Relaxed structures from a DFT study of O on Se's site in free-standing monolayer 1T-SnSe2

They can include metastable forms and reference structures, such as a clean host or a free molecule. Learned potentials proposed many of the starting structures, and made any amorphous part.

A slab (OSe71Sn36), relaxed in rev-vdW-DF2:
108
Lattice="23.0873 0 0 -11.5437 19.9942 0 0 0 19" pbc="T T F"
Se 1.983 1.075 7.774
Se 21.103 1.075 7.775
Se -0.001 4.511 7.771
Se 5.8 1.107 7.944
Se 17.288 1.108 7.946
Se 3.845 4.441 7.898
Se 19.242 4.44 7.901
Se -1.936 7.802 7.94
Se 1.935 7.801 7.938
Se -7.68 17.749 7.946
Se 7.68 17.75 7.945
Se 11.544 17.775 7.902
Se 9.626 1.109 8.012
Se 13.462 1.108 8.013
Se 7.697 4.44 7.98
Se 11.544 4.437 8.005
Se 15.391 4.44 7.981
Se 5.771 7.778 7.977
Se 9.62 7.775 7.993
Se 13.468 7.776 7.994
Se 17.317 7.778 7.98
Se -3.85 11.116 8.011
Se -0.001 11.12 8.004
Se 3.85 11.115 8.007
Se 7.692 11.111 8.003
Se 11.545 11.108 7.995
Se 15.396 11.111 8.006
Se -5.767 14.436 8.013
Se -1.923 14.442 8.031
Se 1.922 14.442 8.028
Se 5.768 14.437 8.01
Se 9.618 14.441 7.982
Se 13.471 14.44 7.983
Se -3.839 17.767 8.01
Se -0.001 17.771 8.03
Se 3.84 17.768 8.008
Sn 0 0.152 9.379
Sn -1.791 3.256 9.379
Sn 1.791 3.257 9.376
Sn 3.847 0 9.489
Sn 19.239 0 9.491
Sn 5.721 3.335 9.533
Sn 17.366 3.335 9.536
Sn 3.826 6.62 9.529
Sn 19.263 6.62 9.532
Sn 0 6.666 9.484
Sn 9.647 16.704 9.536
Sn 13.44 16.704 9.536
Sn 7.69 0.004 9.596
Sn 11.544 0.003 9.624
Sn 15.397 0.003 9.597
Sn 9.606 3.336 9.601
Sn 13.482 3.335 9.601
Sn 7.685 6.658 9.578
Sn 11.544 6.663 9.592
Sn 15.403 6.658 9.58
Sn -1.924 9.991 9.592
Sn 1.924 9.991 9.59
Sn 5.768 9.984 9.597
Sn 9.618 9.998 9.592
Sn 13.469 9.998 9.595
Sn 17.32 9.984 9.6
Sn -3.851 13.328 9.625
Sn 0 13.327 9.628
Sn 3.851 13.328 9.62
Sn 7.706 13.34 9.6
Sn 11.544 13.342 9.582
Sn 15.382 13.34 9.602
Sn -5.778 16.665 9.598
Sn -1.927 16.664 9.631
Sn 1.926 16.663 9.627
Sn 5.778 16.665 9.596
O -0.001 2.224 10.117
Se 3.694 2.216 11.06
Se 19.393 2.215 11.062
Se -1.841 5.427 11.058
Se 1.842 5.427 11.057
Se -9.691 19.019 11.062
Se 9.691 19.019 11.062
Se 7.633 2.232 11.175
Se 11.544 2.231 11.209
Se 15.454 2.231 11.177
Se 5.737 5.535 11.155
Se 17.351 5.535 11.157
Se 9.608 5.556 11.192
Se 13.48 5.556 11.193
Se -3.823 8.828 11.174
Se 0.001 8.842 11.158
Se 3.824 8.828 11.171
Se 7.691 8.875 11.191
Se 11.543 8.886 11.194
Se 15.397 8.875 11.193
Se -5.779 12.213 11.209
Se -1.926 12.202 11.216
Se 1.927 12.201 11.213
Se 5.779 12.213 11.206
Se 9.627 12.227 11.193
Se 13.46 12.227 11.195
Se -7.735 15.6 11.178
Se -3.863 15.557 11.219
Se 0.001 15.551 11.229
Se 3.863 15.556 11.215
Se 7.735 15.6 11.176
Se 11.544 15.59 11.159
Se -5.811 18.906 11.164
Se -1.937 18.894 11.218
Se 1.936 18.893 11.217
Se 5.81 18.905 11.164
